Relaxed structures: NiAl(110) on Mg-ended KMgF3(001) (cubic perovskite structure)

The metal film is strained to fit the substrate, and the learned potential PET-MAD placed it. DFT then relaxed the substrate's upper half and the film's two nearest planes, with the rest of the film rigid.

The interface (16 Al, 27 F, 9 K, 9 Mg and 16 Ni atoms), relaxed in r2SCAN+rVV10:
77
Lattice="3.9621 3.9621 0 -7.9243 3.9621 0 0 0 29.7925" pbc="T T F"
F -1.981 1.981 5.5
F 1.981 1.981 5.5
F -1.981 5.943 5.5
K 0 0 5.567
K -3.962 3.962 5.567
K 0 3.962 5.567
F -3.962 1.981 7.494
Mg -1.981 1.981 7.466
F 0 1.981 7.494
Mg 1.981 1.981 7.466
F -5.943 3.962 7.494
F -1.981 3.962 7.494
F 1.981 3.962 7.494
F -3.962 5.943 7.494
Mg -1.981 5.943 7.466
K 0 0 9.465
F -1.981 1.981 9.465
F 1.981 1.981 9.465
K -3.962 3.962 9.465
K 0 3.962 9.465
F -1.981 5.943 9.465
Mg -1.981 1.982 11.416
F 0.019 1.978 11.462
F 1.985 3.945 11.462
F -5.943 3.963 11.451
F -1.985 3.981 11.462
Mg -5.929 5.93 11.467
F -3.962 5.944 11.451
F -0.018 5.948 11.462
Mg -1.995 5.958 11.467
F -1.98 1.984 13.332
K -0.018 0.02 13.424
K -3.943 3.945 13.423
K 0.001 3.964 13.398
F -5.813 5.816 13.534
F -2.11 6.075 13.535
F -3.935 1.993 15.213
F -0.024 1.973 15.213
F -1.99 3.939 15.214
F 1.992 3.99 15.211
Mg -1.98 1.984 15.268
Mg 1.871 2.096 15.517
Mg -1.867 5.833 15.518
F -5.938 3.968 15.949
F -3.958 5.95 15.95
Al -5.938 3.971 17.932
Al -3.958 5.953 17.932
Al -0.974 2.994 18.205
Al 0.984 4.951 18.207
Ni -0.503 0.519 18.325
Ni 1.501 2.475 18.346
Ni -3.449 3.464 18.326
Ni -1.492 5.468 18.347
Al 2.49 3.478 20.25
Ni -4.944 4.96 20.165
Ni -2.971 6.948 20.164
Al 0.5 1.487 20.25
Ni -1.977 1.992 20.275
Al -4.454 2.497 20.25
Ni 0.004 3.973 20.267
Al -2.481 4.468 20.25
Ni -0.492 0.508 22.253
Ni 1.489 2.489 22.253
Al -0.988 2.984 22.253
Ni -3.464 3.479 22.253
Al -5.94 3.975 22.253
Al 0.993 4.965 22.253
Ni -1.483 5.46 22.253
Al -3.959 5.956 22.253
Al 0.498 1.498 24.274
Ni -1.978 1.993 24.274
Al -4.454 2.489 24.274
Al 2.479 3.479 24.274
Ni 0.003 3.975 24.274
Al -2.473 4.47 24.274
Ni -4.95 4.965 24.274
Ni -2.969 6.946 24.274

The substrate's slab alone (27 F, 9 K and 9 Mg atoms), relaxed in r2SCAN+rVV10:
45
Lattice="3.9621 3.9621 0 -7.9243 3.9621 0 0 0 29.7925" pbc="T T F"
F -1.981 1.981 5.5
F 1.981 1.981 5.5
F -1.981 5.943 5.5
K 0 0 5.567
K -3.962 3.962 5.567
K 0 3.962 5.567
F -3.962 1.981 7.494
Mg -1.981 1.981 7.466
F 0 1.981 7.494
Mg 1.981 1.981 7.466
F -5.943 3.962 7.494
F -1.981 3.962 7.494
F 1.981 3.962 7.494
F -3.962 5.943 7.494
Mg -1.981 5.943 7.466
K 0 0 9.465
F -1.981 1.981 9.465
F 1.981 1.981 9.465
K -3.962 3.962 9.465
K 0 3.962 9.465
F -1.981 5.943 9.465
Mg -1.981 1.981 11.44
Mg 1.981 1.981 11.44
Mg -1.981 5.943 11.44
F -3.962 1.981 11.457
F 0 1.981 11.457
F -5.943 3.962 11.456
F -1.981 3.962 11.456
F 1.981 3.962 11.456
F -3.962 5.943 11.457
F -1.981 1.981 13.423
F 1.981 1.981 13.423
F -1.981 5.943 13.423
K 0 0 13.481
K -3.962 3.962 13.481
K 0 3.962 13.481
Mg -1.981 1.981 15.359
Mg 1.981 1.981 15.359
Mg -1.981 5.943 15.359
F -3.962 1.981 15.472
F 0 1.981 15.472
F -5.943 3.962 15.472
F -1.981 3.962 15.472
F 1.981 3.962 15.472
F -3.962 5.943 15.472

The strained film alone (16 Al and 16 Ni atoms), relaxed in r2SCAN+rVV10:
32
Lattice="3.9621 3.9621 0 -7.9243 3.9621 0 0 0 29.7925" pbc="T T F"
Al -1.943 2.818 17.614
Al -6.896 3.808 17.614
Al 0.038 4.799 17.614
Al -4.915 5.789 17.614
Ni 0.533 2.322 17.775
Ni -4.419 3.313 17.775
Ni 2.514 4.303 17.775
Ni -2.438 5.294 17.775
Al -0.457 1.332 19.701
Ni -2.934 1.827 19.722
Al 1.524 3.313 19.701
Ni -0.953 3.808 19.722
Al -3.429 4.303 19.701
Ni -5.905 4.799 19.722
Al -1.448 6.284 19.701
Ni -3.924 6.78 19.722
Ni 0.533 2.322 21.726
Al -1.943 2.817 21.726
Ni -4.419 3.312 21.726
Al -6.896 3.808 21.726
Ni 2.514 4.303 21.726
Al 0.038 4.798 21.726
Ni -2.438 5.293 21.726
Al -4.915 5.789 21.726
Al -0.457 1.331 23.747
Ni -2.933 1.827 23.747
Al 1.524 3.312 23.747
Ni -0.952 3.808 23.747
Al -3.429 4.303 23.747
Ni -5.905 4.798 23.747
Al -1.448 6.284 23.747
Ni -3.924 6.779 23.747
